Relaxed structures: Fddd TiSi2(010) on P42/nmc HfO2(001)

3 cells of TiSi2(010) on 5 of HfO2(001), with [10-1] along [110]; the film is strained by +3.8% and +0.3% in the plane and −0.3% along its normal. The learned potential PET-MAD placed the film on the substrate, for up to three pairs of terminations. DFT then relaxed up to 6 Å on each side of the interface, with the rest of the substrate held and the rest of the film rigid, and the same atoms of each slab alone.

The interface (35 Hf, 70 O, 36 Si and 18 Ti atoms), relaxed in r2SCAN+rVV10:
159
Lattice="3.5642 3.5642 0 -10.6927 7.1284 0 0 0 43.2" pbc="T T F"
O -1.809 3.572 6.601
O 1.755 3.572 6.601
O -8.937 7.136 6.601
O -5.373 7.136 6.601
O -1.809 7.136 6.601
Hf -1.805 1.789 7.546
Hf 1.76 1.789 7.546
Hf -5.369 5.354 7.546
Hf -1.805 5.354 7.546
Hf -5.369 8.918 7.546
O -0.022 1.791 8.479
O -7.15 5.355 8.479
O -3.586 5.355 8.479
O -0.022 5.355 8.479
O -7.15 8.92 8.479
O -1.803 3.571 9.21
O 1.761 3.571 9.21
O -8.932 7.135 9.21
O -5.367 7.135 9.21
O -1.803 7.135 9.21
Hf -3.588 3.565 10.184
Hf -0.024 3.565 10.184
Hf 3.541 3.565 10.184
Hf -7.152 7.129 10.184
Hf -3.588 7.129 10.184
O -0.004 1.783 11.182
O -7.133 5.347 11.182
O -3.569 5.347 11.182
O -0.004 5.347 11.182
O -7.133 8.911 11.182
O -5.345 3.565 11.78
O -1.78 3.564 11.78
O 1.784 3.564 11.78
O -8.909 7.129 11.78
O -5.345 7.129 11.78
Hf -1.782 1.782 12.793
Hf 1.782 1.782 12.793
Hf -5.346 5.346 12.793
Hf -1.782 5.346 12.793
Hf -5.346 8.911 12.793
O 0 1.782 13.832
O -7.128 5.346 13.832
O -3.564 5.346 13.832
O 0 5.346 13.832
O -7.128 8.911 13.832
O -5.346 3.564 14.331
O -1.782 3.564 14.331
O 1.782 3.564 14.331
O -8.911 7.129 14.331
O -5.346 7.128 14.331
Hf 0 0 15.37
Hf -3.564 3.564 15.37
Hf 0 3.564 15.37
Hf -7.128 7.128 15.37
Hf -3.564 7.128 15.37
O 0 1.782 16.408
O -7.128 5.346 16.408
O -3.564 5.346 16.408
O 0 5.346 16.408
O -7.128 8.911 16.408
O -5.346 3.564 16.907
O -1.782 3.564 16.907
O 1.782 3.564 16.907
O -8.911 7.129 16.907
O -5.346 7.128 16.907
Hf -1.782 1.782 17.946
Hf 1.782 1.782 17.946
Hf -5.346 5.346 17.946
Hf -1.782 5.346 17.946
Hf -5.346 8.911 17.946
O 0 5.406 18.948
O -0.002 1.779 18.967
O -3.573 5.262 18.963
O -7.127 5.442 18.966
O -7.123 8.928 18.98
O 1.772 3.549 19.483
O -1.752 3.566 19.506
O -1.821 7.132 19.524
O -8.906 7.212 19.534
O -5.28 7.172 19.605
Hf -0.007 3.456 20.538
Hf -3.568 3.59 20.48
Hf -7.136 7.253 20.543
Hf -7.151 10.633 20.497
Hf -3.532 7.236 20.652
O -0.124 1.66 21.508
O 0.107 5.303 21.47
O -3.39 5.362 21.543
O -6.926 5.515 21.532
O -6.541 8.986 21.496
O 1.789 3.275 22.098
O -1.623 3.538 22.137
O -5.188 3.62 22.137
O -8.561 7.456 22.263
O -4.815 7.23 22.483
Hf -1.747 1.609 22.901
Hf -1.598 5.331 23.043
Hf -5.096 9.159 23.099
Hf -5.034 5.352 23.18
Hf 1.641 1.808 23.61
O 0.235 5.734 24.045
O -6.829 5.809 23.982
O -0.271 1.412 24.155
O -3.246 5.186 24.177
O -7.112 9.42 24.311
Si 0.049 4.347 25.17
Si -9.416 6.588 25.457
Si -5.312 3.914 25.584
Ti 2.48 3.641 25.844
Ti -7.088 5.826 25.909
Ti -2.386 4.777 25.963
Si -5.34 7.633 26.455
Si 0.828 1.765 26.647
Si -3.888 2.892 26.985
Si -1.582 2.372 27.083
Si -7.607 8.201 27.282
Si -3.188 7.071 27.357
Ti 0.108 4.152 27.877
Ti -4.782 5.222 27.954
Ti -9.452 6.466 27.967
Si 2.45 3.528 28.687
Si -2.333 4.684 28.731
Si -7.097 5.884 28.75
Si 0.662 1.739 29.225
Si -5.303 7.654 29.246
Si -4.135 2.912 29.343
Ti -1.723 2.314 29.96
Ti -2.935 7.065 30.005
Ti -7.669 8.256 30.003
Si 0.044 4.096 30.718
Si -4.708 5.284 30.718
Si -9.46 6.472 30.718
Si 2.419 3.502 31.378
Si -2.333 4.69 31.378
Si -7.086 5.878 31.378
Ti 0.638 1.722 32.049
Ti -4.114 2.91 32.049
Ti -5.302 7.662 32.049
Si -1.741 2.312 32.785
Si -2.929 7.064 32.785
Si -7.681 8.253 32.785
Si 0.036 4.076 33.307
Si -4.716 5.264 33.307
Si -9.468 6.452 33.307
Ti 2.424 3.512 34.108
Ti -2.328 4.7 34.108
Ti -7.08 5.888 34.108
Si 0.637 1.727 34.908
Si -4.116 2.915 34.908
Si -5.304 7.668 34.908
Si -1.697 2.238 35.28
Si -2.885 6.99 35.28
Si -7.638 8.178 35.28
Ti -0.008 4.085 36.028
Ti -4.76 5.273 36.028
Ti -9.512 6.461 36.028
Si 2.147 2.776 36.665
Si -2.605 3.964 36.665
Si -7.357 5.152 36.665

The strained slab of Fddd TiSi2(010) alone (36 Si and 18 Ti atoms), relaxed in r2SCAN+rVV10:
54
Lattice="3.5642 3.5642 0 -10.6927 7.1284 0 0 0 25.6" pbc="T T F"
Si -0.548 3.47 7.139
Si -5.309 4.636 7.139
Si -6.5 9.365 7.139
Ti 1.976 3.337 7.785
Ti -2.779 4.527 7.785
Ti -7.531 5.714 7.79
Si 0.302 1.467 8.357
Si -0.882 6.21 8.353
Si -5.634 7.399 8.366
Si -2.069 2.2 8.884
Si -3.256 6.951 8.89
Si -8.014 8.14 8.893
Ti -0.277 3.96 9.727
Ti -5.03 5.149 9.725
Ti -6.216 9.902 9.722
Si 2.081 3.312 10.498
Si -2.673 4.499 10.497
Si -7.425 5.688 10.499
Si 0.304 1.556 10.983
Si -0.886 6.307 10.982
Si -5.638 7.496 10.986
Ti -2.07 2.154 11.73
Ti -3.257 6.906 11.73
Ti -8.009 8.094 11.731
Si -0.291 3.938 12.472
Si -5.043 5.126 12.472
Si -6.232 9.879 12.472
Si 2.083 3.344 13.131
Si -2.669 4.532 13.131
Si -7.421 5.72 13.131
Ti 0.303 1.564 13.803
Ti -0.885 6.316 13.803
Ti -5.638 7.504 13.803
Si -2.076 2.154 14.539
Si -3.265 6.907 14.539
Si -8.017 8.095 14.539
Si -0.299 3.918 15.061
Si -5.052 5.106 15.061
Si -6.24 9.858 15.061
Ti 2.089 3.354 15.862
Ti -2.664 4.542 15.862
Ti -7.416 5.73 15.862
Si 0.301 1.569 16.662
Si -0.887 6.322 16.662
Si -5.639 7.51 16.662
Si -2.033 2.08 17.034
Si -3.221 6.832 17.034
Si -7.973 8.02 17.034
Ti -0.343 3.927 17.782
Ti -5.095 5.115 17.782
Ti -6.283 9.867 17.782
Si 1.812 2.618 18.419
Si -2.941 3.806 18.419
Si -4.129 8.558 18.419
